Relaxed structures: Fm-3m Cu(111) on R-3 BiI3(0001)

9 cells of Cu(111) on 1 of BiI3(0001), with [01-1] along [1-210]; the film is strained by −0.2% and −0.2% in the plane and +0.2% along its normal. The learned potential PET-MAD placed the film on the substrate, for up to three pairs of terminations. DFT then relaxed up to 6 Å on each side of the interface, with the rest of the substrate held and the rest of the film rigid, and the same atoms of each slab alone.

The interface (Bi6Cu54I18), relaxed in r2SCAN+rVV10:
78
Lattice="7.5586 0 0 -3.7793 6.5459 0 0 0 43.2" pbc="T T F"
I 1.249 2.19 6.598
I -2.507 4.368 6.6
I 1.258 6.533 6.599
Bi 0.002 4.367 8.395
Bi -3.778 6.545 8.394
I -1.242 2.172 10.193
I 2.523 4.38 10.194
I -1.276 6.534 10.198
I 5.023 0.017 13.476
I 1.283 2.187 13.476
I 5.032 4.341 13.476
Bi 3.779 2.182 15.291
Bi 0 4.364 15.27
I -1.252 2.204 17.084
I 2.496 4.359 17.084
I -1.244 6.528 17.084
I 1.239 2.224 20.273
I -2.41 4.394 20.266
I 1.29 6.455 20.271
Bi 3.832 2.174 22.001
Bi -3.728 6.54 22.021
I 2.585 0.026 23.984
I -1.239 2.18 23.978
I 2.601 4.33 23.986
Cu 0.096 1.445 26.504
Cu 2.61 1.442 26.473
Cu 5.134 1.442 26.471
Cu -1.169 3.639 26.488
Cu 1.341 3.618 26.489
Cu 3.87 3.63 26.476
Cu -2.429 5.805 26.498
Cu 0.104 5.803 26.492
Cu 2.611 5.812 26.5
Cu -1.171 2.174 28.534
Cu 1.356 2.173 28.508
Cu 3.87 2.173 28.489
Cu -2.432 4.354 28.506
Cu 0.09 4.354 28.511
Cu 2.611 4.354 28.534
Cu -3.688 6.536 28.511
Cu -1.167 6.538 28.535
Cu 1.35 6.543 28.507
Cu 1.345 0.722 30.565
Cu 3.872 0.726 30.564
Cu 6.387 0.717 30.567
Cu 0.092 2.904 30.565
Cu 2.609 2.898 30.565
Cu 5.122 2.903 30.562
Cu -1.173 5.08 30.565
Cu 1.345 5.088 30.563
Cu 3.87 5.087 30.567
Cu 0.092 1.446 32.619
Cu 2.612 1.446 32.619
Cu 5.131 1.446 32.619
Cu -1.168 3.628 32.619
Cu 1.352 3.628 32.619
Cu 3.871 3.628 32.619
Cu -2.428 5.81 32.619
Cu 0.092 5.81 32.619
Cu 2.612 5.81 32.619
Cu -1.164 2.165 34.654
Cu 1.356 2.165 34.654
Cu 3.875 2.165 34.654
Cu -2.424 4.347 34.654
Cu 0.096 4.347 34.654
Cu 2.615 4.347 34.654
Cu -3.683 6.529 34.654
Cu -1.164 6.529 34.654
Cu 1.356 6.529 34.654
Cu 1.356 0.711 36.684
Cu 3.875 0.711 36.684
Cu 6.395 0.711 36.684
Cu 0.096 2.893 36.684
Cu 2.615 2.893 36.684
Cu 5.135 2.893 36.684
Cu -1.164 5.075 36.684
Cu 1.356 5.075 36.684
Cu 3.875 5.075 36.684

The strained slab of Fm-3m Cu(111) alone (Cu54), relaxed in r2SCAN+rVV10:
54
Lattice="7.5586 0 0 -3.7793 6.5459 0 0 0 24" pbc="T T F"
Cu 0.096 1.45 6.884
Cu 2.616 1.45 6.884
Cu 5.135 1.45 6.884
Cu -1.163 3.632 6.884
Cu 1.356 3.632 6.884
Cu 3.876 3.632 6.884
Cu -2.423 5.814 6.884
Cu 0.096 5.814 6.884
Cu 2.616 5.814 6.884
Cu -1.165 2.179 8.917
Cu 1.355 2.179 8.917
Cu 3.874 2.179 8.917
Cu -2.425 4.361 8.917
Cu 0.095 4.361 8.917
Cu 2.614 4.361 8.917
Cu -3.684 6.543 8.917
Cu -1.165 6.543 8.917
Cu 1.355 6.543 8.917
Cu 1.352 0.727 10.966
Cu 3.872 0.727 10.966
Cu 6.391 0.727 10.966
Cu 0.092 2.909 10.966
Cu 2.612 2.909 10.966
Cu 5.131 2.909 10.966
Cu -1.168 5.091 10.966
Cu 1.352 5.091 10.966
Cu 3.871 5.091 10.966
Cu 0.097 1.453 13.016
Cu 2.617 1.453 13.016
Cu 5.136 1.453 13.016
Cu -1.163 3.635 13.016
Cu 1.357 3.635 13.016
Cu 3.876 3.635 13.016
Cu -2.422 5.817 13.016
Cu 0.097 5.817 13.016
Cu 2.617 5.817 13.016
Cu -1.159 2.172 15.05
Cu 1.361 2.172 15.05
Cu 3.88 2.172 15.05
Cu -2.418 4.354 15.05
Cu 0.101 4.354 15.05
Cu 2.621 4.354 15.05
Cu -3.678 6.536 15.05
Cu -1.159 6.536 15.05
Cu 1.361 6.536 15.05
Cu 1.361 0.718 17.081
Cu 3.88 0.718 17.081
Cu 6.4 0.718 17.081
Cu 0.101 2.9 17.081
Cu 2.621 2.9 17.081
Cu 5.14 2.9 17.081
Cu -1.159 5.082 17.081
Cu 1.361 5.082 17.081
Cu 3.881 5.082 17.081
